Relaxed structures from a DFT study of Al(CH2CHCH2)(CH3)2 adsorbed on Al/Ni-terminated NiAl(110)

They can include metastable forms and reference structures, such as a clean host or a free molecule. Learned potentials proposed many of the starting structures, and made any amorphous part.

A slab (Al33C5H11Ni32), relaxed in rev-vdW-DF2 with the first 32 atoms held:
81
Lattice="9.9787 0 0 -3.3262 9.408 0 0 0 22.5" pbc="T T F"
Ni 0 0 6
Al 2.495 0 6
Ni 4.989 0 6
Al 7.484 0 6
Al -0.832 2.352 6
Ni 1.663 2.352 6
Al 4.158 2.352 6
Ni 6.652 2.352 6
Ni -1.663 4.704 6
Al 0.832 4.704 6
Ni 3.326 4.704 6
Al 5.821 4.704 6
Al -2.495 7.056 6
Ni 0 7.056 6
Al 2.495 7.056 6
Ni 4.989 7.056 6
Al 0.832 1.176 8.037
Ni 3.326 1.176 8.037
Al 5.821 1.176 8.037
Ni 8.316 1.176 8.037
Ni 0 3.528 8.037
Al 2.495 3.528 8.037
Ni 4.989 3.528 8.037
Al 7.484 3.528 8.037
Al -0.832 5.88 8.037
Ni 1.663 5.88 8.037
Al 4.158 5.88 8.037
Ni 6.653 5.88 8.037
Ni -1.663 8.232 8.037
Al 0.832 8.232 8.037
Ni 3.326 8.232 8.037
Al 5.821 8.232 8.037
Al 2.498 0.002 10.04
Ni 4.987 0.02 10.034
Al -0.826 2.342 10.039
Ni 1.678 2.347 10.033
Ni 6.636 2.357 10.049
Al 0.824 4.706 10.033
Ni 3.334 4.69 10.038
Ni -0.003 7.067 10.022
Al 2.489 7.064 10.034
Ni -3.316 9.4 10.03
Al 4.166 9.404 10.038
Al 4.18 2.386 10.096
Ni 8.283 4.708 10.066
Ni 5.006 7.039 10.05
Al 7.471 7.032 10.104
Al 5.81 4.693 10.155
Ni 3.336 1.182 11.989
Ni 8.328 1.158 11.979
Ni -0.002 3.52 11.957
Ni 1.656 5.888 11.962
Ni 3.336 8.233 11.959
Ni -1.621 8.269 11.965
Al 5.85 1.145 12.131
Al 2.444 3.538 12.115
Al 7.534 3.475 12.086
Al -0.779 5.886 12.095
Al 4.086 5.909 12.059
Al 5.828 8.241 12.122
Al 0.838 1.176 12.169
Ni 6.677 5.863 12.243
Al 0.847 8.238 12.163
Ni 4.94 3.514 12.336
Al 3.958 2.057 14.219
C 6.48 4.885 14.191
C 5.197 4.159 14.313
C 6.6 6.292 14.274
H 7.383 4.298 14.416
H 4.385 4.831 14.63
H 7.555 6.723 14.581
H 5.723 6.864 14.595
H 6.173 0.719 14.938
H 1.925 3.662 14.904
H 5.337 3.405 15.118
C 5.145 0.871 15.307
C 2.459 2.788 15.312
H 1.358 9.278 15.375
H 1.704 1.999 15.467
H 5.214 1.272 16.334
H 2.852 3.071 16.305

A slab (Al33C5H11Ni32), relaxed in rev-vdW-DF2 with the first 32 atoms held:
81
Lattice="9.9787 0 0 -3.3262 9.408 0 0 0 22.5" pbc="T T F"
Ni 0 0 6
Al 2.495 0 6
Ni 4.989 0 6
Al 7.484 0 6
Al -0.832 2.352 6
Ni 1.663 2.352 6
Al 4.158 2.352 6
Ni 6.652 2.352 6
Ni -1.663 4.704 6
Al 0.832 4.704 6
Ni 3.326 4.704 6
Al 5.821 4.704 6
Al -2.495 7.056 6
Ni 0 7.056 6
Al 2.495 7.056 6
Ni 4.989 7.056 6
Al 0.832 1.176 8.037
Ni 3.326 1.176 8.037
Al 5.821 1.176 8.037
Ni 8.316 1.176 8.037
Ni 0 3.528 8.037
Al 2.495 3.528 8.037
Ni 4.989 3.528 8.037
Al 7.484 3.528 8.037
Al -0.832 5.88 8.037
Ni 1.663 5.88 8.037
Al 4.158 5.88 8.037
Ni 6.653 5.88 8.037
Ni -1.663 8.232 8.037
Al 0.832 8.232 8.037
Ni 3.326 8.232 8.037
Al 5.821 8.232 8.037
Ni 4.999 0.024 10.015
Ni 6.658 2.339 10.031
Ni 1.674 2.361 10.014
Al 4.158 2.371 10.036
Al 0.825 4.708 10.043
Ni 3.316 4.71 10.022
Al 5.805 4.687 10.02
Ni 8.303 4.69 10.012
Al 4.163 9.405 10.032
Al 9.15 2.336 10.061
Al -2.476 7.061 10.116
Ni -0.014 7.075 10.068
Al 2.503 7.068 10.058
Ni 5.007 7.069 10.069
Al -0.846 9.399 10.091
Ni 6.648 9.352 10.139
Ni 3.355 1.244 11.949
Ni 6.597 5.774 11.93
Ni 8.261 1.124 11.992
Ni 0 3.538 11.974
Ni 4.982 3.541 11.977
Ni 1.654 5.881 11.957
Ni 3.361 8.306 12.007
Al 0.834 1.226 12.078
Al 5.791 1.21 12.15
Al -0.84 5.846 12.1
Al 4.124 5.874 12.133
Al 0.887 8.255 12.081
Al 2.486 3.546 12.176
Al 7.489 3.508 12.155
Ni -1.602 8.239 12.215
Al 5.841 8.174 12.277
C -1.126 7.795 14.208
C -2.291 8.595 14.219
Al 4.386 9.279 14.267
C 6.316 8.064 14.438
H 1.17 0.248 14.468
H -1.22 6.748 14.517
H 6.299 6.962 14.475
H -0.18 8.255 14.513
H 9.134 2.045 14.897
H 2.934 7.163 14.976
C 8.248 1.513 15.274
H 7.418 2.24 15.288
C 3.13 8.177 15.352
H 5.957 8.407 15.431
H 2.157 8.692 15.428
H 8.438 1.216 16.322
H 3.533 8.097 16.378

A slab (Al33C5H11Ni32), relaxed in rev-vdW-DF2 with the first 32 atoms held:
81
Lattice="9.9787 0 0 -3.3262 9.408 0 0 0 22.5" pbc="T T F"
Ni 0 0 6
Al 2.495 0 6
Ni 4.989 0 6
Al 7.484 0 6
Al -0.832 2.352 6
Ni 1.663 2.352 6
Al 4.158 2.352 6
Ni 6.652 2.352 6
Ni -1.663 4.704 6
Al 0.832 4.704 6
Ni 3.326 4.704 6
Al 5.821 4.704 6
Al -2.495 7.056 6
Ni 0 7.056 6
Al 2.495 7.056 6
Ni 4.989 7.056 6
Al 0.832 1.176 8.037
Ni 3.326 1.176 8.037
Al 5.821 1.176 8.037
Ni 8.316 1.176 8.037
Ni 0 3.528 8.037
Al 2.495 3.528 8.037
Ni 4.989 3.528 8.037
Al 7.484 3.528 8.037
Al -0.832 5.88 8.037
Ni 1.663 5.88 8.037
Al 4.158 5.88 8.037
Ni 6.653 5.88 8.037
Ni -1.663 8.232 8.037
Al 0.832 8.232 8.037
Ni 3.326 8.232 8.037
Al 5.821 8.232 8.037
Al -0.826 2.346 10.044
Ni 6.658 2.364 10.014
Ni -1.653 4.695 10.022
Ni 3.346 4.72 10.015
Al 5.838 4.71 10.036
Al 7.474 7.035 10.019
Al 2.491 7.059 10.032
Ni 4.976 7.057 10.031
Ni 6.644 9.391 10.012
Al 2.494 0.019 10.116
Ni 1.686 2.344 10.068
Al 4.154 2.335 10.091
Al 0.84 4.714 10.058
Ni 0.007 7.076 10.069
Ni 1.612 9.384 10.14
Al 4.142 9.404 10.061
Ni 5.044 3.576 11.949
Ni -1.744 8.143 11.929
Ni 8.326 1.178 11.975
Ni 0.005 3.518 11.957
Ni 1.723 5.936 12.006
Ni 6.668 5.876 11.977
Ni 3.296 8.163 11.993
Al 0.803 1.156 12.1
Al 5.867 1.194 12.079
Al 2.499 3.586 12.08
Al -0.825 5.845 12.132
Al 4.2 5.861 12.149
Ni 3.312 1.232 12.215
Al 7.504 3.525 12.176
Al 5.801 8.229 12.155
Al 0.772 8.23 12.278
C 3.878 0.698 14.22
C 2.733 1.526 14.208
Al 2.286 7.203 14.266
C 0.511 8.635 14.44
H 1.779 1.083 14.514
H 4.833 1.18 14.469
H 2.846 2.571 14.515
H -0.522 8.252 14.483
H 3.893 9.239 14.909
H 0.744 5.148 14.965
C 1.64 5.659 15.347
H 4.626 7.671 15.282
C 3.673 8.227 15.277
H 2.441 4.904 15.425
H 0.96 8.414 15.431
H 3.334 8.302 16.327
H 1.429 6.013 16.372

A slab (Al33C5H11Ni32), relaxed in rev-vdW-DF2 with the first 32 atoms held:
81
Lattice="9.9787 0 0 -3.3262 9.408 0 0 0 22.5" pbc="T T F"
Ni 0 0 6
Al 2.495 0 6
Ni 4.989 0 6
Al 7.484 0 6
Al -0.832 2.352 6
Ni 1.663 2.352 6
Al 4.158 2.352 6
Ni 6.652 2.352 6
Ni -1.663 4.704 6
Al 0.832 4.704 6
Ni 3.326 4.704 6
Al 5.821 4.704 6
Al -2.495 7.056 6
Ni 0 7.056 6
Al 2.495 7.056 6
Ni 4.989 7.056 6
Al 0.832 1.176 8.037
Ni 3.326 1.176 8.037
Al 5.821 1.176 8.037
Ni 8.316 1.176 8.037
Ni 0 3.528 8.037
Al 2.495 3.528 8.037
Ni 4.989 3.528 8.037
Al 7.484 3.528 8.037
Al -0.832 5.88 8.037
Ni 1.663 5.88 8.037
Al 4.158 5.88 8.037
Ni 6.653 5.88 8.037
Ni -1.663 8.232 8.037
Al 0.832 8.232 8.037
Ni 3.326 8.232 8.037
Al 5.821 8.232 8.037
Ni 9.969 0.008 10.022
Ni 1.658 2.339 10.014
Al 9.141 2.357 10.043
Ni -1.654 4.72 10.012
Al -2.484 7.077 10.019
Ni 0.014 7.055 10.031
Al 2.499 7.053 10.032
Al -0.849 9.402 10.037
Ni 1.643 9.391 10.015
Al 4.162 2.369 10.091
Ni 6.63 2.359 10.068
Al 0.848 4.707 10.061
Ni 3.377 4.728 10.139
Al 5.822 4.684 10.116
Ni 4.983 7.035 10.069
Al 4.149 9.397 10.058
Ni 3.272 1.127 11.949
Ni 6.734 5.968 11.929
Ni 8.311 1.184 11.957
Ni -0.01 3.525 11.974
Ni 1.694 5.949 11.992
Ni -1.678 8.235 11.977
Ni 3.268 8.174 12.007
Al 5.817 1.117 12.08
Al 2.449 3.51 12.079
Al 7.513 3.547 12.1
Al 0.789 8.25 12.149
Al 5.815 8.266 12.133
Al 0.812 1.178 12.176
Ni 5.005 3.47 12.215
Al -0.811 5.882 12.155
Al 4.218 5.88 12.277
C 5.587 3.174 14.208
C 4.441 4.001 14.221
Al 2.69 6.887 14.266
C 4.478 5.472 14.44
H 5.476 2.129 14.515
H 3.487 3.516 14.47
H 6.541 3.619 14.514
H 5.511 5.858 14.48
H 1.108 4.831 14.908
H 4.192 8.975 14.961
C 1.316 5.846 15.277
H 0.357 6.39 15.283
C 3.312 8.441 15.347
H 4.033 5.694 15.432
H 2.492 9.175 15.434
H 1.655 5.773 16.328
H 3.539 8.088 16.369

A slab (Al33C5H11Ni32), relaxed in rev-vdW-DF2 with the first 32 atoms held:
81
Lattice="9.9787 0 0 -3.3262 9.408 0 0 0 22.5" pbc="T T F"
Ni 0 0 6
Al 2.495 0 6
Ni 4.989 0 6
Al 7.484 0 6
Al -0.832 2.352 6
Ni 1.663 2.352 6
Al 4.158 2.352 6
Ni 6.652 2.352 6
Ni -1.663 4.704 6
Al 0.832 4.704 6
Ni 3.326 4.704 6
Al 5.821 4.704 6
Al -2.495 7.056 6
Ni 0 7.056 6
Al 2.495 7.056 6
Ni 4.989 7.056 6
Al 0.832 1.176 8.037
Ni 3.326 1.176 8.037
Al 5.821 1.176 8.037
Ni 8.316 1.176 8.037
Ni 0 3.528 8.037
Al 2.495 3.528 8.037
Ni 4.989 3.528 8.037
Al 7.484 3.528 8.037
Al -0.832 5.88 8.037
Ni 1.663 5.88 8.037
Al 4.158 5.88 8.037
Ni 6.653 5.88 8.037
Ni -1.663 8.232 8.037
Al 0.832 8.232 8.037
Ni 3.326 8.232 8.037
Al 5.821 8.232 8.037
Ni 4.999 0.024 10.014
Ni 6.658 2.34 10.032
Ni 1.673 2.361 10.014
Al 4.158 2.37 10.036
Al 0.824 4.707 10.044
Ni 3.315 4.71 10.022
Al 5.805 4.688 10.02
Ni 8.303 4.69 10.012
Al 4.163 9.406 10.032
Al 9.149 2.336 10.061
Al -2.476 7.061 10.116
Ni -0.015 7.074 10.068
Al 2.502 7.067 10.058
Ni 5.006 7.07 10.069
Al -0.846 9.398 10.091
Ni 6.648 9.352 10.14
Ni 3.354 1.244 11.949
Ni 6.597 5.775 11.93
Ni 8.263 1.126 11.993
Ni -0.002 3.537 11.975
Ni 4.981 3.541 11.977
Ni 1.653 5.88 11.957
Ni 3.362 8.308 12.006
Al 0.834 1.225 12.079
Al 5.789 1.209 12.149
Al -0.84 5.846 12.1
Al 4.123 5.874 12.131
Al 0.887 8.255 12.08
Al 2.486 3.546 12.176
Al 7.488 3.509 12.156
Ni -1.603 8.238 12.214
Al 5.841 8.175 12.278
C -1.13 7.795 14.207
C -2.293 8.598 14.218
Al 4.357 9.244 14.266
C 6.313 8.07 14.441
H 1.171 0.251 14.465
H -1.23 6.748 14.515
H 6.296 6.968 14.491
H -0.183 8.251 14.513
H 9.033 2.05 14.909
H 2.963 7.084 14.962
C 8.159 1.493 15.276
H 7.307 2.195 15.279
C 3.137 8.099 15.348
H 5.956 8.426 15.43
H 2.153 8.59 15.435
H 8.345 1.204 16.328
H 3.549 8.018 16.37
